Relaxed structures: P63/mmc Ti2AlC(0001) on Fd-3m ZrMo2(111)

3 cells of Ti2AlC(0001) on 1 of ZrMo2(111), with [01-10] along [10-1]; the film is strained by +1.5% and +1.5% in the plane and −0.7% along its normal. The learned potential PET-MAD placed the film on the substrate, for up to three pairs of terminations. DFT then relaxed up to 6 Å on each side of the interface, with the rest of the substrate held and the rest of the film rigid, and the same atoms of each slab alone.

The interface (6 Al, 6 C, 12 Mo, 12 Ti and 6 Zr atoms), relaxed in r2SCAN+rVV10:
42
Lattice="5.3648 0 0 -2.6824 4.6461 0 0 0 38.4" pbc="T T F"
Zr 2.689 1.557 6.851
Mo -2.678 4.645 7.324
Zr 0.008 3.098 7.79
Mo 1.349 0.776 9.389
Mo 4.027 0.776 9.393
Mo 2.687 3.094 9.392
Zr 0.002 3.099 11.023
Mo 2.683 1.549 11.549
Zr 0 0 12.102
Mo 2.682 0.006 13.74
Mo 1.344 2.322 13.737
Mo 4.019 2.322 13.74
Zr -0.001 0.001 15.377
Mo 0.002 3.096 15.892
Zr 2.684 1.548 16.516
Mo 0.012 1.533 18.067
Mo -1.354 3.867 18.063
Mo 1.349 3.884 18.067
Ti 2.682 1.543 20.143
Ti 0.002 3.091 20.416
Ti 2.68 4.642 20.394
C 1.794 0.009 21.52
C 4.455 1.543 21.519
C 1.796 3.08 21.52
Ti 3.566 0.015 22.633
Ti 0.916 1.541 22.634
Ti 3.564 3.075 22.634
Al 2.68 1.542 24.903
Al -0.002 3.09 24.903
Al 2.68 4.639 24.903
Ti 0.893 1.539 27.136
Ti 3.575 3.088 27.136
Ti 0.893 4.637 27.136
C 4.47 1.539 28.271
C 1.787 3.088 28.271
C -0.895 4.636 28.271
Ti 2.681 1.539 29.421
Ti -0.001 3.088 29.421
Ti 2.681 4.637 29.421
Al 0.901 1.539 31.637
Al -1.781 3.088 31.637
Al 0.901 4.637 31.637

The strained slab of P63/mmc Ti2AlC(0001) alone (6 Al, 6 C and 12 Ti atoms), relaxed in r2SCAN+rVV10:
24
Lattice="5.3648 0 0 -2.6824 4.6461 0 0 0 25.6" pbc="T T F"
Ti 0.006 0.003 7.173
Ti 2.689 1.552 7.172
Ti 0.006 3.1 7.172
C 1.794 0.001 8.265
C -0.889 1.55 8.265
C 1.794 3.098 8.264
Ti 3.583 0.003 9.434
Ti 0.9 1.552 9.434
Ti -1.782 3.1 9.434
Al 2.685 1.545 11.682
Al 0.002 3.094 11.682
Al -2.68 4.643 11.682
Ti 0.897 1.543 13.915
Ti -1.785 3.092 13.915
Ti 0.897 4.641 13.915
C -0.891 1.543 15.05
C 1.791 3.092 15.05
C -0.891 4.64 15.05
Ti 2.685 1.543 16.2
Ti 0.003 3.092 16.2
Ti -2.68 4.641 16.2
Al 0.906 1.543 18.417
Al -1.777 3.092 18.417
Al 0.906 4.641 18.417

The interface (6 Al, 6 C, 12 Mo, 12 Ti and 6 Zr atoms), relaxed in r2SCAN+rVV10:
42
Lattice="5.3648 0 0 -2.6824 4.6461 0 0 0 38.4" pbc="T T F"
Zr 2.689 1.557 6.917
Mo -2.678 4.645 7.39
Zr 0.008 3.098 7.856
Mo 1.349 0.776 9.455
Mo 4.027 0.776 9.459
Mo 2.687 3.094 9.457
Zr 0.002 3.099 11.088
Mo 2.683 1.549 11.615
Zr 0 0 12.168
Mo 2.681 0.005 13.807
Mo 1.343 2.318 13.805
Mo 4.016 2.324 13.809
Zr 5.36 0.001 15.46
Mo -0.002 3.098 15.968
Zr 2.679 1.548 16.571
Mo 0.013 1.536 18.169
Mo -1.365 3.865 18.162
Mo 1.34 3.884 18.166
Al 2.681 1.545 19.641
Al -0.012 3.106 20.364
Al 2.686 4.635 20.362
Ti 3.57 0.018 22.509
Ti 0.913 1.552 22.508
Ti 3.57 3.085 22.513
C -0.882 1.552 23.642
C 1.785 3.107 23.643
C -0.896 4.641 23.643
Ti 0.003 0.003 24.783
Ti 2.685 1.551 24.78
Ti 0.002 3.101 24.783
Al 3.581 0.006 27.037
Al 0.899 1.554 27.037
Al -1.784 3.103 27.037
Ti 0.003 0.005 29.282
Ti 2.686 1.553 29.282
Ti 0.003 3.102 29.282
C 1.791 0.005 30.421
C -0.891 1.553 30.421
C 1.791 3.102 30.421
Ti 3.578 0.004 31.543
Ti 0.896 1.552 31.543
Ti -1.786 3.101 31.543

The strained slab of P63/mmc Ti2AlC(0001) alone (6 Al, 6 C and 12 Ti atoms), relaxed in r2SCAN+rVV10:
24
Lattice="5.3648 0 0 -2.6824 4.6461 0 0 0 25.6" pbc="T T F"
Al 2.681 1.54 7.17
Al -0.001 3.089 7.17
Al 2.681 4.637 7.17
Ti 0.89 1.537 9.375
Ti 3.573 3.085 9.375
Ti 0.89 4.634 9.375
C 4.467 1.537 10.528
C 1.784 3.086 10.528
C -0.898 4.634 10.528
Ti 2.679 1.539 11.649
Ti -0.003 3.087 11.649
Ti 2.679 4.636 11.649
Al 0.89 1.538 13.913
Al 3.573 3.087 13.913
Al 0.89 4.636 13.913
Ti 2.677 1.538 16.158
Ti -0.005 3.086 16.158
Ti 2.677 4.635 16.158
C 4.465 1.538 17.297
C 1.783 3.086 17.297
C -0.899 4.635 17.297
Ti 0.888 1.537 18.419
Ti 3.57 3.085 18.419
Ti 0.888 4.634 18.419

The interface (6 Al, 6 C, 12 Mo, 12 Ti and 6 Zr atoms), relaxed in r2SCAN+rVV10:
42
Lattice="5.3648 0 0 -2.6824 4.6461 0 0 0 38.4" pbc="T T F"
Mo 4.067 0.745 7.147
Mo 1.292 0.746 7.151
Mo 2.677 3.151 7.159
Zr -0.001 3.099 8.603
Mo 2.682 1.55 9.188
Zr 5.362 0.002 9.744
Mo -1.34 2.323 11.338
Mo 1.339 2.323 11.338
Mo -0.002 4.641 11.335
Zr 0 0 12.981
Mo 0.001 3.095 13.524
Zr 2.681 1.548 14.078
Mo 0.001 1.55 15.703
Mo -1.334 3.865 15.706
Mo 1.338 3.867 15.702
Zr 2.687 1.541 17.354
Mo -2.677 4.638 17.867
Zr 0.004 3.09 18.386
Al 1.375 0.732 20.021
Al 4.047 0.804 20.02
Al 2.645 3.084 20.022
Ti 0.017 3.093 22.209
Ti 2.696 1.542 22.348
Ti -2.669 4.639 22.368
C 0.902 1.554 23.441
C -1.76 3.089 23.44
C 0.902 4.628 23.439
Ti -0.875 1.553 24.574
Ti 1.79 3.089 24.574
Ti -0.871 4.63 24.573
Al 2.699 1.546 26.834
Al 0.017 3.094 26.834
Al -2.666 4.643 26.834
Ti -0.879 1.545 29.079
Ti 1.804 3.094 29.079
Ti -0.879 4.642 29.079
C 0.909 1.545 30.218
C -1.773 3.094 30.218
C 0.909 4.642 30.218
Ti 2.696 1.544 31.34
Ti 0.014 3.093 31.34
Ti -2.668 4.641 31.34
